Relaxed crystal structures

TiWO4 (P21/c), relaxed in r2SCAN:
{"group": "P2_1/n", "cell": {"a": 11.584, "b": 4.723, "c": 5.513, "beta": 121.76}, "sites": [["W", "4e", 0.108, 0.0088, 0.0018], ["Ti", "4e", 0.3703, 0.0371, 0.9865], ["O", "4e", 0.0551, 0.2375, 0.2264], ["O", "4e", 0.2929, 0.219, 0.1982], ["O", "4e", 0.1958, 0.8276, 0.7997], ["O", "4e", 0.5558, 0.1939, 0.2052]]}

Cu2Ti4O9 (C2/m), relaxed in r2SCAN:
{"group": "C2/m", "cell": {"a": 18.451, "b": 3.728, "c": 12.239, "beta": 106.91}, "sites": [["Cu", "4i", 0.437, 0, 0.3208], ["Cu", "4i", 0.4784, 0, 0.1176], ["Ti", "4i", 0.3754, 0, 0.6299], ["Ti", "4i", 0.3398, 0, 0.871], ["Ti", "4i", 0.2976, 0, 0.1024], ["Ti", "4i", 0.2543, 0, 0.3365], ["O", "4i", 0.4642, 0, 0.6147], ["O", "4i", 0.4197, 0, 0.8184], ["O", "4i", 0.3783, 0, 0.0363], ["O", "4i", 0.3359, 0, 0.2568], ["O", "4i", 0.3134, 0, 0.4745], ["O", "4i", 0.2715, 0, 0.705], ["O", "4i", 0.2316, 0, 0.9244], ["O", "4i", 0.1923, 0, 0.1397], ["O", "4i", 0.1527, 0, 0.3556]]}

Cu2Ti4O9 (P-1), no spin, relaxed in r2SCAN:
{"group": "P-1", "cell": {"a": 8.659, "b": 3.723, "c": 12.254, "alpha": 89.9, "beta": 108.85, "gamma": 88.35}, "sites": [["Cu", "2i", 0.3694, -0.0094, 0.3163], ["Cu", "2i", 0.4555, -0.0026, 0.1157], ["Ti", "2i", 0.2711, 0.7314, 0.6376], ["Ti", "2i", 0.1917, 0.7394, 0.8759], ["Ti", "2i", 0.1043, 0.7436, 0.1056], ["Ti", "2i", 0.012, 0.7466, 0.3372], ["O", "2i", 0.4644, 0.7159, 0.6282], ["O", "2i", 0.3634, 0.7327, 0.8259], ["O", "2i", 0.2773, 0.7299, 0.0427], ["O", "2i", 0.1875, 0.727, 0.262], ["O", "2i", 0.1378, 0.7426, 0.4787], ["O", "2i", 0.0425, 0.7495, 0.7057], ["O", "2i", 0.9589, 0.7532, 0.923], ["O", "2i", 0.8757, 0.7558, 0.1363], ["O", "2i", 0.7902, 0.7618, 0.3498]]}

Cu2Ti5O11 (P-1), relaxed in r2SCAN:
{"group": "P-1", "cell": {"a": 8.692, "b": 3.724, "c": 15.178, "alpha": 89.94, "beta": 111.35, "gamma": 88.61}, "sites": [["Cu", "2i", 0.3589, 0.9886, 0.3505], ["Cu", "2i", 0.4289, 0.9953, 0.1898], ["Ti", "2i", 0.2793, 0.7342, 0.6125], ["Ti", "2i", 0.2192, 0.7401, 0.8095], ["Ti", "2i", 0.1498, 0.7421, 0.9912], ["Ti", "2i", 0.0773, 0.7454, 0.1783], ["Ti", "2i", -0.0006, 0.7473, 0.3665], ["O", "2i", 0.4708, 0.7196, 0.6037], ["O", "2i", 0.3844, 0.7391, 0.7666], ["O", "2i", 0.3071, 0.7349, 0.9424], ["O", "2i", 0.2463, 0.7346, 0.1252], ["O", "2i", 0.1728, 0.728, 0.3056], ["O", "2i", 0.1353, 0.7447, 0.4824], ["O", "2i", 0.056, 0.7495, 0.6682], ["O", "2i", 0.9851, 0.7521, 0.8475], ["O", "2i", 0.9212, 0.7537, 0.0262], ["O", "2i", 0.8547, 0.7556, 0.203], ["O", "2i", 0.7804, 0.7595, 0.3772]]}

Cu2Ti3O7 (P-1), relaxed in r2SCAN:
{"group": "P-1", "cell": {"a": 8.764, "b": 3.739, "c": 9.231, "alpha": 89.81, "beta": 103.47, "gamma": 89.94}, "sites": [["Cu", "2i", 0.3898, -0.0155, 0.273], ["Cu", "1d", 0.5, 0, 0], ["Cu", "1h", 0.5, 0.5, 0.5], ["Ti", "2i", 0.243, 0.7476, 0.6768], ["Ti", "2i", 0.1466, 0.7495, 0.9854], ["Ti", "2i", 0.0318, 0.7488, 0.2877], ["O", "2i", 0.4406, 0.7432, 0.6487], ["O", "2i", 0.3213, 0.758, 0.9107], ["O", "2i", 0.2109, 0.7415, 0.1935], ["O", "2i", 0.1368, 0.7522, 0.4727], ["O", "2i", 0.0232, 0.751, 0.7572], ["O", "2i", 0.9162, 0.7496, 0.0394], ["O", "2i", 0.8088, 0.7482, 0.3111]]}

Cu2Ti5O11 (P-1), relaxed in r2SCAN:
{"group": "P-1", "cell": {"a": 8.863, "b": 3.735, "c": 15.037, "alpha": 90, "beta": 110.58, "gamma": 90.37}, "sites": [["Cu", "2i", 0.3589, 0.9814, 0.3615], ["Cu", "1d", 0.5, 0, 0], ["Cu", "1h", 0.5, 0.5, 0.5], ["Ti", "2i", 0.2737, 0.7515, 0.6178], ["Ti", "2i", 0.2148, 0.7551, 0.8051], ["Ti", "2i", 0.1463, 0.7526, 0.996], ["Ti", "2i", 0.0722, 0.749, 0.1763], ["Ti", "2i", 0.0023, 0.749, 0.3689], ["O", "2i", 0.4592, 0.7491, 0.5935], ["O", "2i", 0.3669, 0.7583, 0.7583], ["O", "2i", 0.3105, 0.7627, 0.9451], ["O", "2i", 0.232, 0.7538, 0.1234], ["O", "2i", 0.1683, 0.75, 0.3058], ["O", "2i", 0.1319, 0.7518, 0.4847], ["O", "2i", 0.055, 0.7517, 0.6646], ["O", "2i", 0.991, 0.7509, 0.8479], ["O", "2i", 0.9212, 0.748, 0.0251], ["O", "2i", 0.8548, 0.7454, 0.2041], ["O", "2i", 0.7851, 0.7469, 0.3805]]}

Cu2Ti3O7 (P21/c), relaxed in r2SCAN:
{"group": "P2_1/c", "cell": {"a": 3.734, "b": 9.32, "c": 17.398, "beta": 90.48}, "sites": [["Cu", "4e", 0.5097, 0.6268, 0.3024], ["Cu", "4e", 0.0136, 0.4348, 0.2742], ["Ti", "4e", 0.2547, 0.6232, 0.1179], ["Ti", "4e", 0.2526, 0.9531, 0.0701], ["Ti", "4e", 0.2505, 0.2811, 0.0183], ["O", "4e", 0.2681, 0.5629, 0.2167], ["O", "4e", 0.2445, 0.8355, 0.1546], ["O", "4e", 0.2649, 0.1457, 0.1042], ["O", "4e", 0.2475, 0.4409, 0.0697], ["O", "4e", 0.2493, 0.7527, 0.0094], ["O", "4e", 0.2481, 0.0576, 0.9598], ["O", "4e", 0.2498, 0.3536, 0.909]]}
